Relaxed structures: Ima2 Ca2Al2O5(010) on P42/nmc HfO2(100)

1 cell of Ca2Al2O5(010) on 4 of HfO2(100), with [001] along [001]; the film is strained by −0.8% and −1.2% in the plane and +0.8% along its normal. The learned potential PET-MAD placed the film on the substrate, for up to three pairs of terminations. DFT then relaxed up to 6 Å on each side of the interface, with the rest of the substrate held and the rest of the film rigid, and the same atoms of each slab alone.

The strained slab of Ima2 Ca2Al2O5(010) alone (28 Al, 28 Ca and 70 O atoms), relaxed in r2SCAN+rVV10:
126
Lattice="0 5.1523 0 -14.2569 0 0 0 0 32" pbc="T T F"
O -7.147 1.992 6.793
O -14.159 2.174 6.816
O -10.617 1.574 7.084
Ca -1.559 0.927 7.548
Al -10.518 3.196 7.523
O -5.176 3.72 7.526
O -2.062 3.761 7.477
Ca -5.553 0.883 7.67
Ca -8.702 0.89 7.903
Ca -12.565 0.959 7.883
Al -6.989 3.324 7.947
Al -0.342 3.379 7.98
O -8.931 3.718 7.959
Al -3.609 3.36 8.191
O -11.921 3.88 8.182
O -3.532 1.594 8.538
O -0.132 4.889 8.978
O -6.946 4.851 9.146
O -6.899 2.285 9.382
O -0.282 2.328 9.388
O -3.567 4.139 9.785
Al -3.55 0.739 10.125
O -12.275 1.097 10.246
O -9.155 1.077 10.225
Ca -12.702 3.556 10.339
Ca -8.643 3.53 10.409
Al -14.252 1.003 10.579
Al -7.121 0.968 10.576
Ca -5.559 3.536 10.747
Ca -1.59 3.552 10.786
O -5.073 1.041 10.905
O -2.012 0.992 10.895
Al -10.707 0.742 10.957
O -10.692 4.136 11.306
O -14.101 4.807 11.846
O -7.283 4.815 11.884
O -14.11 2.236 11.994
O -7.289 2.235 11.984
O -10.693 1.546 12.55
Al -10.694 3.298 12.882
O -5.119 3.63 12.982
O -2.008 3.623 12.985
Ca -5.6 0.948 13.149
Ca -1.53 0.939 13.149
Al -7.13 3.552 13.288
Al -0.002 3.553 13.289
Ca -12.729 0.948 13.428
Ca -8.658 0.938 13.428
O -12.248 3.629 13.594
O -9.138 3.626 13.593
Al -3.564 3.299 13.695
O -3.564 1.546 14.028
O -6.978 2.261 14.633
O -0.156 2.26 14.633
O -6.977 4.836 14.658
O -0.155 4.836 14.659
O -3.565 4.122 15.266
Al -3.565 0.722 15.598
O -9.136 1.047 15.7
O -12.247 1.053 15.697
Ca -12.729 3.524 15.865
Ca -8.658 3.515 15.864
Al -7.131 0.976 16.004
Al -0.001 0.976 16.003
Ca -5.6 3.524 16.144
Ca -1.529 3.514 16.143
O -2.009 1.049 16.308
O -5.12 1.053 16.31
Al -10.693 0.723 16.411
O -10.693 4.122 16.743
O -14.107 4.837 17.349
O -7.284 4.837 17.349
O -14.105 2.26 17.374
O -7.283 2.26 17.374
O -10.693 1.546 17.981
Al -10.694 3.298 18.313
O -5.119 3.63 18.413
O -2.008 3.623 18.416
Ca -5.6 0.948 18.581
Ca -1.53 0.939 18.58
Al -7.13 3.552 18.719
Al -0.002 3.553 18.72
Ca -12.729 0.948 18.86
Ca -8.658 0.938 18.859
O -12.248 3.629 19.026
O -9.138 3.626 19.024
Al -3.564 3.299 19.127
O -3.564 1.546 19.459
O -6.972 2.24 20.017
O -0.158 2.239 20.017
O -6.975 4.815 20.128
O -0.156 4.815 20.127
O -3.566 4.132 20.705
Al -3.565 0.739 21.048
O -12.227 1.03 21.103
O -9.157 1.028 21.106
Ca -12.681 3.542 21.254
Ca -8.707 3.542 21.253
Al -7.127 0.983 21.427
Al -0.002 0.982 21.427
Ca -5.602 3.537 21.61
Ca -1.526 3.537 21.608
O -5.124 1.084 21.763
O -2.006 1.082 21.762
Al -10.693 0.75 21.873
O -10.695 4.154 22.213
O -14.023 2.303 22.624
O -7.366 2.304 22.624
O -14.102 4.871 22.912
O -7.283 4.872 22.917
O -10.695 1.611 23.457
Al -10.696 3.378 23.813
O -5.088 3.763 23.931
O -2.018 3.757 23.941
Al -14.073 3.368 24.036
Al -7.324 3.37 24.034
Ca -5.504 0.932 24.104
Ca -1.62 0.929 24.1
Ca -12.698 0.923 24.361
Ca -8.688 0.927 24.362
Al -3.557 3.183 24.459
O -12.271 3.754 24.485
O -9.121 3.755 24.483
O -3.561 1.551 24.9
O -7.062 2.094 25.21
O -0.065 2.086 25.212
